Relaxed structures: P42/nmc HfO2(001) on Fm-3m BaO(100)

5 cells of HfO2(001) on 4 of BaO(100), with [2-10] along [011]; the film is strained by −2.1% and −2.1% in the plane and +1.2% along its normal. The learned potential PET-MAD placed the film on the substrate, for up to three pairs of terminations. DFT then relaxed up to 6 Å on each side of the interface, with the rest of the substrate held and the rest of the film rigid, and the same atoms of each slab alone.

The interface (28 Ba, 35 Hf and 98 O atoms), relaxed in r2SCAN+rVV10:
161
Lattice="7.8013 0 0 0 7.8013 0 0 0 50.4" pbc="T T F"
Ba -0.001 3.9 6.558
Ba 3.9 3.9 6.558
Ba -0.001 7.8 6.558
Ba 3.9 7.8 6.558
O 1.946 1.942 6.696
O 5.846 1.942 6.696
O 1.946 5.843 6.696
O 5.846 5.843 6.696
O 3.893 0.004 9.23
O 7.794 0.004 9.23
O 3.893 3.905 9.23
O 7.794 3.905 9.23
Ba 1.953 1.954 9.288
Ba 5.854 1.954 9.288
Ba 1.953 5.855 9.288
Ba 5.854 5.855 9.288
Ba 0 0 12.068
Ba 3.901 0 12.068
O 1.95 1.95 12.068
O 5.851 1.95 12.068
Ba 0 3.901 12.068
Ba 3.901 3.901 12.068
O 1.95 5.851 12.068
O 5.851 5.851 12.068
O 0 0 14.826
O 3.901 0 14.826
Ba 1.95 1.95 14.826
Ba 5.851 1.95 14.826
O 0 3.901 14.826
O 3.901 3.901 14.826
Ba 1.95 5.851 14.826
Ba 5.851 5.851 14.826
Ba 0 0 17.584
Ba 3.901 0 17.584
O 1.95 1.95 17.584
O 5.851 1.95 17.584
Ba 0 3.901 17.584
Ba 3.901 3.901 17.584
O 1.95 5.851 17.584
O 5.851 5.851 17.584
Ba 1.943 1.941 20.369
Ba 5.854 1.943 20.37
O 3.899 3.907 20.448
Ba 1.941 5.857 20.382
Ba 5.849 5.852 20.378
O 3.891 7.787 20.378
O 7.783 7.783 20.429
O 0.01 3.908 20.507
O 1.848 1.855 22.937
O 5.756 1.935 22.941
O 1.993 5.822 23.022
O 5.875 5.847 23.004
Ba 3.841 0.004 23.071
Ba 0.053 3.892 23.127
Ba 3.949 3.903 23.111
Ba 7.729 7.794 23.162
O 5.135 4.376 25.935
O 0.421 6.04 25.924
O 3.644 7.61 25.949
O 6.84 1.277 25.95
O 2.045 2.998 25.952
Hf 2.035 6.78 26.842
Hf 5.223 0.575 26.911
Hf 0.539 2.129 26.933
Hf 6.68 5.226 26.881
Hf 3.598 3.677 26.977
O 1.342 0.551 27.857
O 4.43 2.115 27.904
O 7.509 3.693 27.865
O 2.833 5.281 27.885
O 5.962 6.796 27.874
O 6.779 1.343 28.575
O 2.067 2.906 28.584
O 5.168 4.463 28.578
O 0.504 6.03 28.563
O 3.67 7.6 28.584
Hf 2.83 1.314 29.578
Hf 5.94 2.886 29.575
Hf 1.251 4.467 29.577
Hf 4.376 6.021 29.58
Hf 7.504 7.559 29.577
O 1.262 0.545 30.597
O 4.383 2.111 30.607
O 7.502 3.673 30.596
O 2.819 5.233 30.603
O 5.945 6.792 30.605
O 6.719 1.333 31.176
O 2.039 2.889 31.181
O 5.162 4.448 31.177
O 0.481 6.007 31.172
O 3.598 7.572 31.178
Hf 5.16 0.548 32.212
Hf 0.48 2.109 32.212
Hf 3.6 3.669 32.212
Hf 6.721 5.229 32.212
Hf 2.04 6.789 32.212
O 1.261 0.549 33.269
O 4.382 2.109 33.269
O 7.502 3.67 33.269
O 2.821 5.23 33.269
O 5.942 6.79 33.269
O 6.722 1.328 33.762
O 2.041 2.888 33.762
O 5.162 4.449 33.762
O 0.481 6.009 33.762
O 3.602 7.569 33.762
Hf 2.821 1.328 34.819
Hf 5.942 2.889 34.819
Hf 1.261 4.449 34.819
Hf 4.381 6.009 34.819
Hf 7.502 7.569 34.819
O 1.262 0.547 35.877
O 4.383 2.107 35.877
O 7.503 3.667 35.877
O 2.822 5.228 35.877
O 5.943 6.788 35.877
O 6.722 1.326 36.369
O 2.041 2.886 36.369
O 5.162 4.447 36.369
O 0.481 6.007 36.369
O 3.602 7.567 36.369
Hf 5.16 0.548 37.426
Hf 0.48 2.109 37.426
Hf 3.6 3.669 37.426
Hf 6.721 5.229 37.426
Hf 2.04 6.789 37.426
O 1.264 0.55 38.461
O 4.385 2.111 38.461
O 7.505 3.671 38.461
O 2.825 5.231 38.461
O 5.945 6.791 38.461
O 6.724 1.329 39.038
O 2.043 2.889 39.038
O 5.164 4.449 39.038
O 0.483 6.009 39.038
O 3.603 7.57 39.038
Hf 2.81 1.323 40.061
Hf 5.931 2.884 40.061
Hf 1.25 4.444 40.061
Hf 4.371 6.004 40.061
Hf 7.491 7.564 40.061
O 1.257 0.533 41.063
O 4.378 2.093 41.063
O 7.498 3.654 41.063
O 2.817 5.214 41.063
O 5.938 6.774 41.063
O 6.718 1.312 41.761
O 2.037 2.873 41.761
O 5.158 4.433 41.761
O 0.477 5.993 41.761
O 3.597 7.554 41.761
Hf 5.155 0.535 42.73
Hf 0.474 2.095 42.73
Hf 3.595 3.655 42.73
Hf 6.716 5.215 42.73
Hf 2.035 6.776 42.73
O 1.254 0.534 43.707
O 4.375 2.094 43.707
O 7.495 3.654 43.707
O 2.814 5.215 43.707
O 5.935 6.775 43.707

The strained slab of P42/nmc HfO2(001) alone (35 Hf and 70 O atoms), relaxed in r2SCAN+rVV10:
105
Lattice="7.8013 0 0 0 7.8013 0 0 0 32" pbc="T T F"
O 6.675 1.306 7.124
O 1.995 2.865 7.124
O 5.115 4.427 7.123
O 0.434 5.987 7.123
O 3.554 7.547 7.123
Hf 5.113 0.524 8.094
Hf 0.432 2.084 8.094
Hf 3.553 3.645 8.094
Hf 6.674 5.206 8.094
Hf 1.993 6.765 8.093
O 1.223 0.529 9.062
O 4.344 2.09 9.063
O 7.464 3.651 9.061
O 2.783 5.21 9.062
O 5.904 6.771 9.062
O 6.687 1.311 9.76
O 2.004 2.87 9.761
O 5.125 4.431 9.76
O 0.444 5.991 9.76
O 3.566 7.551 9.76
Hf 2.77 1.303 10.759
Hf 5.89 2.864 10.759
Hf 1.21 4.424 10.759
Hf 4.33 5.984 10.76
Hf 7.451 7.545 10.759
O 1.213 0.518 11.784
O 4.333 2.079 11.784
O 7.454 3.639 11.784
O 2.773 5.199 11.784
O 5.894 6.76 11.784
O 6.673 1.298 12.358
O 1.992 2.859 12.358
O 5.113 4.419 12.358
O 0.432 5.979 12.358
O 3.553 7.539 12.358
Hf 5.108 0.527 13.393
Hf 0.427 2.088 13.393
Hf 3.548 3.648 13.393
Hf 6.668 5.208 13.393
Hf 1.988 6.769 13.393
O 1.209 0.528 14.45
O 4.329 2.088 14.45
O 7.45 3.649 14.45
O 2.769 5.209 14.45
O 5.89 6.769 14.45
O 6.67 1.307 14.943
O 1.989 2.867 14.943
O 5.11 4.428 14.943
O 0.429 5.988 14.943
O 3.549 7.548 14.943
Hf 2.769 1.307 16
Hf 5.889 2.868 16
Hf 1.209 4.428 16
Hf 4.329 5.988 16
Hf 7.45 7.548 16
O 1.21 0.526 17.058
O 4.33 2.086 17.058
O 7.451 3.646 17.058
O 2.77 5.207 17.058
O 5.891 6.767 17.058
O 6.67 1.305 17.55
O 1.989 2.865 17.55
O 5.11 4.426 17.55
O 0.429 5.986 17.55
O 3.55 7.546 17.55
Hf 5.108 0.527 18.607
Hf 0.427 2.088 18.607
Hf 3.548 3.648 18.607
Hf 6.668 5.208 18.607
Hf 1.988 6.769 18.607
O 1.212 0.529 19.642
O 4.333 2.09 19.642
O 7.453 3.65 19.642
O 2.772 5.21 19.642
O 5.893 6.77 19.642
O 6.672 1.308 20.219
O 1.991 2.868 20.219
O 5.112 4.428 20.219
O 0.431 5.989 20.219
O 3.551 7.549 20.219
Hf 2.758 1.302 21.242
Hf 5.879 2.863 21.242
Hf 1.198 4.423 21.242
Hf 4.318 5.983 21.242
Hf 7.439 7.543 21.242
O 1.205 0.512 22.244
O 4.325 2.072 22.244
O 7.446 3.633 22.244
O 2.765 5.193 22.244
O 5.886 6.753 22.244
O 6.666 1.292 22.942
O 1.985 2.852 22.942
O 5.105 4.412 22.942
O 0.425 5.972 22.942
O 3.545 7.533 22.942
Hf 5.103 0.514 23.911
Hf 0.422 2.074 23.911
Hf 3.543 3.634 23.911
Hf 6.663 5.194 23.911
Hf 1.983 6.755 23.911
O 1.202 0.513 24.888
O 4.322 2.073 24.888
O 7.443 3.633 24.888
O 2.762 5.194 24.888
O 5.883 6.754 24.888
